Relaxed structures: Ag(001) on YPO4(100) (zircon structure)

The metal film is strained to fit the substrate, and the learned potential PET-MAD placed it. DFT then relaxed the substrate's upper half and the film's two nearest planes, with the rest of the film rigid.

The substrate's slab alone (48 O, 12 P and 12 Y atoms), relaxed in r2SCAN+rVV10:
72
Lattice="6.0188 0 0 0 13.7528 0 0 0 28.6797" pbc="T T F"
O 4 0 5.5
O 3.521 3.437 5.5
O 4 6.876 5.5
O 3.521 10.314 5.5
P 2.992 0 6.622
O 1.987 1.187 6.608
O 5.536 2.251 6.607
P 4.531 3.439 6.621
O 5.535 4.627 6.606
O 1.987 5.688 6.609
P 2.992 6.876 6.622
O 1.987 8.064 6.608
O 5.536 9.127 6.607
P 4.531 10.315 6.621
O 5.535 11.503 6.606
O 1.987 12.565 6.609
Y 5.924 0 6.743
Y 1.598 3.439 6.745
Y 5.924 6.877 6.743
Y 1.598 10.315 6.745
O 3.885 0 7.91
O 3.639 3.438 7.911
O 3.885 6.877 7.91
O 3.639 10.314 7.911
O 0.538 0 8.936
O 0.965 3.439 8.935
O 0.538 6.876 8.936
O 0.965 10.316 8.935
P 1.505 0 10.14
Y 4.514 0 10.14
O 2.463 1.206 10.14
O 5.06 2.233 10.14
P 0 3.438 10.14
Y 3.009 3.438 10.14
O 5.06 4.644 10.14
O 2.463 5.671 10.14
P 1.505 6.876 10.14
Y 4.514 6.876 10.14
O 2.463 8.082 10.14
O 5.06 9.109 10.14
P 0 10.315 10.14
Y 3.009 10.315 10.14
O 5.06 11.52 10.14
O 2.463 12.547 10.14
O 0.538 0 11.346
O 0.966 3.439 11.346
O 0.538 6.876 11.346
O 0.966 10.315 11.346
O 3.639 3.437 12.37
O 3.887 6.874 12.37
O 3.639 10.313 12.37
O 3.887 13.751 12.37
Y 5.925 -0.001 13.538
Y 1.599 3.437 13.537
Y 5.925 6.875 13.538
Y 1.599 10.314 13.537
P 2.993 -0.001 13.658
O 1.988 1.186 13.668
O 5.538 2.25 13.673
P 4.532 3.437 13.659
O 5.535 4.626 13.673
O 1.988 5.688 13.672
P 2.993 6.875 13.658
O 1.988 8.063 13.668
O 5.538 9.127 13.673
P 4.532 10.313 13.659
O 5.535 11.502 13.673
O 1.988 12.564 13.672
O 4.002 0 14.781
O 3.522 3.434 14.78
O 4.002 6.877 14.781
O 3.522 10.31 14.78

The strained film alone (40 Ag atoms), relaxed in r2SCAN+rVV10:
40
Lattice="6.0188 0 0 0 13.7528 0 0 0 28.6797" pbc="T T F"
Ag 2.327 2.336 16.686
Ag 5.337 2.336 16.686
Ag 2.327 5.087 16.686
Ag 5.337 5.087 16.686
Ag 2.327 7.837 16.686
Ag 5.337 7.837 16.686
Ag 2.327 10.588 16.686
Ag 5.337 10.588 16.686
Ag 2.327 13.338 16.686
Ag 5.337 13.338 16.686
Ag 0.825 0.959 18.718
Ag 3.834 0.959 18.718
Ag 0.825 3.71 18.718
Ag 3.834 3.71 18.718
Ag 0.825 6.461 18.718
Ag 3.834 6.461 18.718
Ag 0.825 9.211 18.718
Ag 3.834 9.211 18.718
Ag 0.825 11.962 18.718
Ag 3.834 11.962 18.718
Ag 2.329 2.335 20.802
Ag 5.338 2.335 20.802
Ag 2.329 5.086 20.802
Ag 5.338 5.086 20.802
Ag 2.329 7.836 20.802
Ag 5.338 7.836 20.802
Ag 2.329 10.587 20.802
Ag 5.338 10.587 20.802
Ag 2.329 13.337 20.802
Ag 5.338 13.337 20.802
Ag 0.824 0.96 22.84
Ag 3.834 0.96 22.84
Ag 0.824 3.71 22.84
Ag 3.834 3.71 22.84
Ag 0.824 6.461 22.84
Ag 3.834 6.461 22.84
Ag 0.824 9.211 22.84
Ag 3.834 9.211 22.84
Ag 0.824 11.962 22.84
Ag 3.834 11.962 22.84
